Relaxed structures from a DFT study of Al on Cu's site at the 1/2⟨110⟩ 60° dislocation in Cu (Fm-3m)

They can include metastable forms and reference structures, such as a clean host or a free molecule. Learned potentials proposed many of the starting structures, and made any amorphous part.

The defect in the dipole's cell (AlCu629), relaxed in PBEsol with the first 420 atoms held:
630
Lattice="38.3183 0 -0.6299 1.134 24.7042 0.6525 0 0 7.559" pbc="T T T"
Cu 18.339 0.992 -0.262
Cu 37.302 9.267 -0.253
Cu 19.851 2.97 -0.183
Cu 25.798 4.902 -0.086
Cu 21.376 4.965 -0.121
Cu 16.905 5.121 -0.135
Cu 22.924 6.986 -0.073
Cu 27.272 6.958 -0.053
Cu 31.613 7.018 -0.056
Cu 18.603 7.118 -0.092
Cu 35.933 7.139 -0.117
Cu 33.022 9.123 -0.106
Cu 36.321 1.027 0.007
Cu 37.722 3.107 0.033
Cu 30.205 4.933 -0.049
Cu 34.618 5.036 -0.019
Cu 24.434 9.028 -0.037
Cu 28.729 9.04 -0.048
Cu 20.152 9.137 -0.045
Cu 21.645 11.161 -0.004
Cu 1.882 7.311 0.271
Cu 2.519 1.179 0.718
Cu 0.779 5.183 0.729
Cu 39.147 21.733 0.676
Cu 3.948 3.23 0.837
Cu 7.054 1.239 0.867
Cu 38.01 13.446 0.908
Cu 16.083 1.089 0.986
Cu 11.574 1.232 0.953
Cu 8.514 3.272 1.002
Cu 5.376 5.264 1.049
Cu 36.582 11.314 0.997
Cu 17.604 3.058 1.067
Cu 13.071 3.241 1.051
Cu 19.151 5.034 1.129
Cu 14.624 5.216 1.125
Cu 9.965 5.306 1.124
Cu 38.073 7.225 1.056
Cu 35.164 9.186 1.094
Cu 23.59 4.921 1.154
Cu 28.002 4.907 1.194
Cu 32.408 4.977 1.225
Cu 20.756 7.04 1.176
Cu 25.098 6.959 1.198
Cu 29.444 6.98 1.209
Cu 33.777 7.071 1.185
Cu 16.478 7.215 1.163
Cu 8.213 7.37 1.197
Cu 12.332 7.409 1.169
Cu 26.582 9.021 1.222
Cu 22.288 9.067 1.22
Cu 30.876 9.075 1.191
Cu 18.027 9.23 1.212
Cu 13.807 9.441 1.219
Cu 9.595 9.493 1.25
Cu 35.471 3.026 1.258
Cu 36.843 5.107 1.274
Cu 5.38 9.435 1.33
Cu 19.519 11.247 1.256
Cu 6.79 11.538 1.327
Cu 15.279 11.455 1.26
Cu 11.032 11.574 1.276
Cu 16.753 13.47 1.3
Cu 8.23 13.638 1.325
Cu 12.496 13.624 1.302
Cu 18.243 15.485 1.344
Cu 9.696 15.72 1.333
Cu 13.987 15.659 1.337
Cu 6.839 17.767 1.347
Cu 3.883 19.775 1.335
Cu 2.234 23.81 1.326
Cu 4.005 7.338 1.35
Cu 2.533 11.462 1.442
Cu 3.964 13.57 1.393
Cu 1.111 15.571 1.445
Cu 5.401 15.675 1.358
Cu 2.503 17.683 1.365
Cu 15.524 17.684 1.382
Cu 11.186 17.778 1.36
Cu 17.148 19.687 1.429
Cu 8.288 19.837 1.367
Cu 12.703 19.811 1.406
Cu 5.296 21.849 1.355
Cu 9.753 21.882 1.421
Cu 6.732 23.905 1.412
Cu 1.119 9.351 1.524
Cu 18.7 21.659 1.49
Cu 14.21 21.822 1.469
Cu 15.713 23.815 1.548
Cu 11.227 23.913 1.505
Cu 0.26 1.11 1.93
Cu 38.3 23.733 1.927
Cu 1.669 3.186 1.986
Cu 38.663 17.619 2.031
Cu 4.785 1.219 2.052
Cu 9.318 1.248 2.18
Cu 13.827 1.177 2.232
Cu 6.231 3.251 2.2
Cu 3.078 5.236 2.17
Cu 38.716 11.397 2.162
Cu 18.339 0.992 2.257
Cu 19.851 2.97 2.336
Cu 15.343 3.156 2.32
Cu 10.794 3.279 2.294
Cu 37.302 9.267 2.267
Cu 25.798 4.902 2.434
Cu 21.376 4.965 2.399
Cu 16.905 5.121 2.384
Cu 7.662 5.286 2.365
Cu 12.299 5.29 2.387
Cu 22.924 6.986 2.447
Cu 18.603 7.118 2.427
Cu 35.933 7.139 2.403
Cu 14.389 7.326 2.424
Cu 10.282 7.41 2.438
Cu 33.022 9.123 2.414
Cu 36.321 1.027 2.526
Cu 30.205 4.933 2.47
Cu 34.618 5.036 2.501
Cu 27.272 6.958 2.466
Cu 31.613 7.018 2.463
Cu 6.117 7.343 2.503
Cu 24.434 9.028 2.483
Cu 28.729 9.04 2.472
Cu 20.152 9.137 2.475
Cu 15.915 9.339 2.473
Cu 7.49 9.461 2.54
Cu 11.7 9.499 2.49
Cu 21.645 11.161 2.515
Cu 17.398 11.351 2.517
Cu 13.156 11.537 2.525
Cu 37.722 3.107 2.552
Cu 4.665 11.505 2.634
Cu 8.911 11.566 2.556
Cu 18.872 13.364 2.558
Cu 6.098 13.609 2.611
Cu 10.362 13.648 2.569
Cu 14.627 13.561 2.56
Cu 16.121 15.583 2.602
Cu 7.548 15.706 2.6
Cu 11.843 15.705 2.593
Cu 4.669 17.732 2.61
Cu 13.359 17.744 2.632
Cu 9.011 17.784 2.611
Cu 1.675 19.72 2.579
Cu 6.086 19.815 2.609
Cu 10.493 19.836 2.647
Cu 3.066 21.799 2.589
Cu 7.524 21.876 2.647
Cu 4.482 23.87 2.623
Cu 3.256 9.406 2.669
Cu 1.828 13.517 2.715
Cu 3.254 15.63 2.651
Cu 17.672 17.601 2.65
Cu 14.919 19.76 2.68
Cu 16.449 21.751 2.742
Cu 11.98 21.866 2.709
Cu 8.982 23.918 2.724
Cu 1.882 7.311 2.79
Cu 17.964 23.725 2.821
Cu 13.468 23.881 2.791
Cu 2.519 1.179 3.238
Cu 0.779 5.183 3.249
Cu 39.147 21.733 3.195
Cu 7.054 1.239 3.387
Cu 3.948 3.23 3.357
Cu 38.01 13.446 3.427
Cu 16.083 1.089 3.505
Cu 11.574 1.232 3.472
Cu 8.514 3.272 3.521
Cu 36.582 11.314 3.517
Cu 17.604 3.058 3.587
Cu 13.071 3.241 3.571
Cu 19.151 5.034 3.649
Cu 14.624 5.216 3.644
Cu 5.376 5.264 3.569
Cu 9.965 5.306 3.644
Cu 38.073 7.225 3.576
Cu 35.164 9.186 3.614
Cu 23.59 4.921 3.674
Cu 28.002 4.907 3.713
Cu 32.408 4.977 3.744
Cu 20.756 7.04 3.696
Cu 25.098 6.959 3.718
Cu 29.444 6.98 3.729
Cu 33.777 7.071 3.705
Cu 16.478 7.215 3.683
Cu 8.213 7.37 3.717
Cu 12.332 7.409 3.689
Cu 26.582 9.021 3.741
Cu 22.288 9.067 3.739
Cu 30.876 9.075 3.711
Cu 18.027 9.23 3.732
Cu 13.807 9.441 3.739
Cu 35.471 3.026 3.777
Cu 36.843 5.107 3.793
Cu 5.38 9.435 3.849
Cu 9.595 9.493 3.769
Cu 19.519 11.247 3.776
Cu 6.79 11.538 3.847
Cu 15.279 11.455 3.779
Cu 11.032 11.574 3.796
Cu 16.753 13.47 3.819
Cu 8.23 13.638 3.844
Cu 12.496 13.624 3.822
Cu 2.234 23.81 3.846
Cu 4.005 7.338 3.87
Cu 3.964 13.57 3.913
Cu 18.243 15.485 3.864
Cu 5.401 15.675 3.878
Cu 9.696 15.72 3.853
Cu 13.987 15.659 3.857
Cu 2.503 17.683 3.885
Cu 15.524 17.684 3.902
Cu 6.839 17.767 3.866
Cu 11.186 17.778 3.88
Cu 17.148 19.687 3.948
Cu 3.883 19.775 3.854
Cu 8.288 19.837 3.887
Cu 12.703 19.811 3.925
Cu 5.296 21.849 3.875
Cu 9.753 21.882 3.941
Cu 6.732 23.905 3.932
Cu 1.119 9.351 4.043
Cu 2.533 11.462 3.961
Cu 1.111 15.571 3.965
Cu 18.7 21.659 4.01
Cu 14.21 21.822 3.989
Cu 11.227 23.913 4.024
Cu 15.713 23.815 4.068
Cu 0.26 1.11 4.449
Cu 38.3 23.733 4.447
Cu 1.669 3.186 4.505
Cu 38.663 17.619 4.55
Cu 4.785 1.219 4.571
Cu 9.318 1.248 4.7
Cu 6.231 3.251 4.719
Cu 3.078 5.236 4.69
Cu 38.716 11.397 4.681
Cu 18.339 0.992 4.777
Cu 13.827 1.177 4.751
Cu 15.343 3.156 4.84
Cu 10.794 3.279 4.814
Cu 37.302 9.267 4.786
Cu 19.851 2.97 4.856
Cu 21.376 4.965 4.919
Cu 16.905 5.121 4.904
Cu 7.662 5.286 4.885
Cu 12.299 5.29 4.907
Cu 18.603 7.118 4.947
Cu 35.933 7.139 4.922
Cu 14.389 7.326 4.943
Cu 33.022 9.123 4.934
Cu 36.321 1.027 5.046
Cu 25.798 4.902 4.953
Cu 30.205 4.933 4.99
Cu 34.618 5.036 5.02
Cu 22.924 6.986 4.966
Cu 27.272 6.958 4.986
Cu 31.613 7.018 4.983
Cu 6.117 7.343 5.022
Cu 10.282 7.41 4.958
Cu 24.434 9.028 5.003
Cu 28.729 9.04 4.992
Cu 20.152 9.137 4.994
Cu 15.915 9.339 4.992
Cu 11.7 9.499 5.01
Cu 21.645 11.161 5.035
Cu 17.398 11.351 5.037
Cu 13.156 11.537 5.045
Cu 37.722 3.107 5.072
Cu 7.49 9.461 5.06
Cu 8.911 11.566 5.076
Cu 18.872 13.364 5.078
Cu 6.098 13.609 5.131
Cu 10.362 13.648 5.089
Cu 14.627 13.561 5.08
Cu 16.121 15.583 5.122
Cu 7.548 15.706 5.12
Cu 11.843 15.705 5.113
Cu 4.669 17.732 5.129
Cu 9.011 17.784 5.13
Cu 1.675 19.72 5.099
Cu 6.086 19.815 5.129
Cu 3.066 21.799 5.109
Cu 4.482 23.87 5.142
Cu 3.256 9.406 5.188
Cu 4.665 11.505 5.153
Cu 1.828 13.517 5.234
Cu 3.254 15.63 5.17
Cu 17.672 17.601 5.17
Cu 13.359 17.744 5.151
Cu 10.493 19.836 5.167
Cu 14.919 19.76 5.199
Cu 7.524 21.876 5.167
Cu 11.98 21.866 5.229
Cu 8.982 23.918 5.244
Cu 1.882 7.311 5.31
Cu 16.449 21.751 5.262
Cu 17.964 23.725 5.341
Cu 13.468 23.881 5.311
Cu 39.147 21.733 5.715
Cu 2.519 1.179 5.758
Cu 0.779 5.183 5.768
Cu 7.054 1.239 5.907
Cu 3.948 3.23 5.877
Cu 38.01 13.446 5.947
Cu 16.083 1.089 6.025
Cu 11.574 1.232 5.992
Cu 8.514 3.272 6.041
Cu 36.582 11.314 6.036
Cu 17.604 3.058 6.107
Cu 13.071 3.241 6.09
Cu 5.376 5.264 6.088
Cu 38.073 7.225 6.096
Cu 35.164 9.186 6.133
Cu 23.59 4.921 6.194
Cu 28.002 4.907 6.233
Cu 19.151 5.034 6.168
Cu 14.624 5.216 6.164
Cu 9.965 5.306 6.164
Cu 20.756 7.04 6.215
Cu 25.098 6.959 6.237
Cu 29.444 6.98 6.249
Cu 33.777 7.071 6.224
Cu 16.478 7.215 6.202
Cu 8.213 7.37 6.236
Cu 12.332 7.409 6.209
Cu 30.876 9.075 6.231
Cu 35.471 3.026 6.297
Cu 32.408 4.977 6.264
Cu 36.843 5.107 6.313
Cu 26.582 9.021 6.261
Cu 22.288 9.067 6.259
Cu 18.027 9.23 6.251
Cu 13.807 9.441 6.258
Cu 9.595 9.493 6.289
Cu 19.519 11.247 6.296
Cu 15.279 11.455 6.299
Cu 11.032 11.574 6.316
Cu 16.753 13.47 6.339
Cu 12.496 13.624 6.342
Cu 4.005 7.338 6.389
Cu 5.38 9.435 6.369
Cu 6.79 11.538 6.367
Cu 3.964 13.57 6.433
Cu 8.23 13.638 6.364
Cu 18.243 15.485 6.384
Cu 5.401 15.675 6.397
Cu 9.696 15.72 6.373
Cu 13.987 15.659 6.377
Cu 2.503 17.683 6.404
Cu 15.524 17.684 6.422
Cu 6.839 17.767 6.386
Cu 11.186 17.778 6.4
Cu 3.883 19.775 6.374
Cu 8.288 19.837 6.406
Cu 12.703 19.811 6.445
Cu 5.296 21.849 6.395
Cu 2.234 23.81 6.365
Cu 2.533 11.462 6.481
Cu 1.111 15.571 6.484
Cu 17.148 19.687 6.468
Cu 18.7 21.659 6.53
Cu 14.21 21.822 6.509
Cu 9.753 21.882 6.461
Cu 6.732 23.905 6.452
Cu 11.227 23.913 6.544
Cu 1.119 9.351 6.563
Cu 15.713 23.815 6.588
Cu 0.26 1.11 6.969
Cu 1.669 3.186 7.025
Cu 38.3 23.733 6.966
Cu 4.785 1.219 7.091
Cu 38.663 17.619 7.07
Cu 9.318 1.248 7.22
Cu 6.231 3.251 7.239
Cu 3.078 5.236 7.209
Cu 38.716 11.397 7.201
Cu 13.827 1.177 7.271
Cu 10.794 3.279 7.334
Cu 15.343 3.156 7.359
Cu 7.662 5.286 7.405
Cu 12.299 5.29 7.426
Cu 6.117 7.343 7.542
Cu 14.389 7.326 7.463
Cu 10.282 7.41 7.478
Cu 15.915 9.339 7.512
Cu 11.7 9.499 7.53
Cu 7.49 9.461 7.58
Cu 17.398 11.351 7.556
Cu 13.156 11.537 7.565
Cu 8.911 11.566 7.595
Cu 18.872 13.364 7.599
Cu 10.362 13.648 7.61
Cu 14.627 13.561 7.599
Cu 16.121 15.583 7.641
Cu 7.548 15.706 7.64
Cu 11.843 15.705 7.633
Cu 4.669 17.732 7.649
Cu 1.675 19.72 7.619
Cu 6.086 19.815 7.648
Cu 3.066 21.799 7.628
Cu 3.256 9.406 7.708
Cu 4.665 11.505 7.673
Cu 6.098 13.609 7.651
Cu 3.254 15.63 7.69
Cu 17.672 17.601 7.689
Cu 13.359 17.744 7.671
Cu 9.011 17.784 7.651
Cu 10.493 19.836 7.686
Cu 14.919 19.76 7.72
Cu 7.524 21.876 7.688
Cu 11.98 21.866 7.75
Cu 4.482 23.87 7.662
Cu 1.828 13.517 7.754
Cu 16.449 21.751 7.781
Cu 8.982 23.918 7.763
Cu 13.468 23.881 7.83
Cu 17.964 23.725 7.86
Cu 27.319 0.827 -0.15
Cu 22.831 0.851 -0.227
Cu 34.448 11.238 -0.178
Cu 31.821 0.886 -0.055
Cu 24.316 2.87 -0.145
Cu 28.773 2.869 -0.082
Cu 30.177 11.136 -0.065
Cu 31.609 13.241 -0.094
Cu 33.233 2.957 -0.027
Cu 25.911 11.09 -0.016
Cu 23.114 13.189 0.029
Cu 27.36 13.174 -0.006
Cu 28.777 15.274 0.005
Cu 30.157 17.384 0.024
Cu 24.566 15.235 0.063
Cu 20.354 15.376 0.083
Cu 25.973 17.332 0.115
Cu 21.869 17.391 0.133
Cu 24.011 19.441 0.172
Al 28.652 19.454 0.207
Cu 25.503 21.462 0.273
Cu 22.474 23.548 0.331
Cu 30.095 21.503 0.392
Cu 26.984 23.498 0.392
Cu 33.253 19.514 0.451
Cu 31.53 23.535 0.531
Cu 34.646 21.575 0.595
Cu 36.047 23.653 0.637
Cu 37.775 19.652 0.666
Cu 36.52 17.538 0.84
Cu 20.588 0.907 1.012
Cu 35.156 15.408 0.998
Cu 25.072 0.827 1.063
Cu 22.087 2.906 1.092
Cu 26.544 2.859 1.146
Cu 32.312 11.18 1.148
Cu 33.743 13.29 1.092
Cu 29.57 0.842 1.161
Cu 34.069 0.949 1.238
Cu 31.001 2.902 1.207
Cu 28.044 11.105 1.226
Cu 29.482 13.203 1.219
Cu 30.892 15.304 1.208
Cu 32.271 17.396 1.154
Cu 23.777 11.106 1.253
Cu 25.238 13.161 1.277
Cu 20.992 13.263 1.296
Cu 26.67 15.245 1.3
Cu 22.46 15.28 1.336
Cu 23.922 17.324 1.386
Cu 28.044 17.359 1.358
Cu 19.789 17.499 1.394
Cu 26.329 19.435 1.446
Cu 21.686 19.504 1.432
Cu 23.23 21.487 1.511
Cu 30.96 19.481 1.55
Cu 27.788 21.477 1.576
Cu 24.726 23.504 1.614
Cu 20.219 23.629 1.574
Cu 29.252 23.507 1.715
Cu 32.372 21.52 1.762
Cu 35.534 19.576 1.861
Cu 36.902 21.655 1.906
Cu 33.789 23.579 1.856
Cu 37.291 15.494 2.154
Cu 34.392 17.447 2.232
Cu 22.83 0.852 2.292
Cu 34.448 11.238 2.342
Cu 35.877 13.363 2.259
Cu 27.318 0.824 2.369
Cu 24.316 2.87 2.374
Cu 28.772 2.868 2.438
Cu 31.609 13.24 2.426
Cu 33.021 15.341 2.376
Cu 31.819 0.883 2.464
Cu 33.232 2.956 2.493
Cu 25.911 11.09 2.504
Cu 30.177 11.136 2.455
Cu 23.115 13.189 2.549
Cu 27.36 13.174 2.514
Cu 28.779 15.275 2.525
Cu 30.151 17.393 2.548
Cu 24.566 15.234 2.583
Cu 20.353 15.376 2.602
Cu 25.969 17.329 2.639
Cu 21.868 17.391 2.652
Cu 24.01 19.441 2.693
Cu 28.648 19.456 2.736
Cu 19.398 19.596 2.692
Cu 25.504 21.462 2.794
Cu 20.96 21.563 2.759
Cu 30.08 21.491 2.915
Cu 22.473 23.549 2.85
Cu 26.981 23.498 2.911
Cu 33.253 19.514 2.972
Cu 34.643 21.574 3.115
Cu 31.522 23.527 3.051
Cu 37.776 19.652 3.185
Cu 36.045 23.652 3.157
Cu 36.52 17.538 3.36
Cu 20.588 0.907 3.532
Cu 35.157 15.407 3.518
Cu 25.071 0.828 3.583
Cu 22.087 2.906 3.612
Cu 33.743 13.29 3.611
Cu 29.568 0.839 3.68
Cu 26.544 2.858 3.665
Cu 31 2.901 3.727
Cu 28.044 11.106 3.746
Cu 32.312 11.18 3.668
Cu 29.483 13.204 3.738
Cu 30.893 15.306 3.726
Cu 32.266 17.399 3.672
Cu 34.067 0.948 3.758
Cu 23.777 11.106 3.773
Cu 25.239 13.161 3.797
Cu 20.991 13.263 3.815
Cu 26.672 15.247 3.819
Cu 22.459 15.28 3.855
Cu 23.919 17.323 3.907
Cu 28.046 17.367 3.871
Cu 19.789 17.499 3.914
Cu 26.343 19.436 3.958
Cu 21.684 19.504 3.952
Cu 23.23 21.488 4.031
Cu 30.951 19.479 4.062
Cu 27.785 21.477 4.09
Cu 24.724 23.506 4.133
Cu 20.219 23.63 4.094
Cu 29.249 23.503 4.235
Cu 32.367 21.515 4.282
Cu 35.537 19.576 4.381
Cu 36.902 21.655 4.425
Cu 33.785 23.576 4.375
Cu 37.291 15.494 4.674
Cu 22.831 0.851 4.812
Cu 35.877 13.363 4.779
Cu 34.391 17.446 4.75
Cu 27.318 0.825 4.889
Cu 24.316 2.87 4.894
Cu 34.448 11.238 4.861
Cu 31.61 13.24 4.946
Cu 33.021 15.341 4.894
Cu 31.818 0.883 4.984
Cu 28.772 2.869 4.957
Cu 33.232 2.956 5.012
Cu 25.911 11.09 5.024
Cu 30.177 11.137 4.975
Cu 27.36 13.176 5.034
Cu 28.779 15.278 5.043
Cu 23.115 13.189 5.069
Cu 24.566 15.235 5.102
Cu 20.353 15.376 5.122
Cu 30.152 17.395 5.064
Cu 25.97 17.331 5.152
Cu 21.868 17.391 5.173
Cu 24.011 19.442 5.209
Cu 28.648 19.458 5.232
Cu 19.398 19.596 5.212
Cu 25.503 21.465 5.309
Cu 20.96 21.563 5.279
Cu 30.081 21.492 5.43
Cu 22.473 23.549 5.37
Cu 26.98 23.501 5.429
Cu 33.258 19.514 5.489
Cu 34.646 21.575 5.634
Cu 31.521 23.527 5.571
Cu 37.776 19.652 5.705
Cu 36.046 23.652 5.676
Cu 36.52 17.539 5.879
Cu 35.156 15.408 6.038
Cu 25.072 0.827 6.103
Cu 20.588 0.907 6.052
Cu 22.087 2.906 6.131
Cu 33.742 13.291 6.131
Cu 29.569 0.843 6.2
Cu 26.544 2.859 6.185
Cu 31.001 2.902 6.247
Cu 32.312 11.18 6.188
Cu 30.893 15.305 6.244
Cu 32.27 17.396 6.191
Cu 34.069 0.949 6.277
Cu 23.777 11.106 6.292
Cu 28.044 11.105 6.265
Cu 25.238 13.162 6.316
Cu 29.482 13.204 6.258
Cu 20.992 13.263 6.335
Cu 26.671 15.248 6.339
Cu 22.46 15.28 6.374
Cu 23.922 17.324 6.426
Cu 28.048 17.364 6.383
Cu 19.789 17.499 6.434
Cu 26.331 19.438 6.47
Cu 21.686 19.504 6.471
Cu 30.965 19.48 6.579
Cu 23.23 21.487 6.55
Cu 27.785 21.481 6.604
Cu 20.219 23.63 6.614
Cu 24.726 23.504 6.653
Cu 32.376 21.521 6.8
Cu 29.251 23.509 6.755
Cu 35.535 19.577 6.901
Cu 36.903 21.655 6.945
Cu 33.79 23.58 6.894
Cu 37.291 15.494 7.193
Cu 35.877 13.363 7.299
Cu 34.393 17.447 7.27
Cu 33.02 15.341 7.415
Cu 19.398 19.596 7.732
Cu 20.961 21.563 7.798
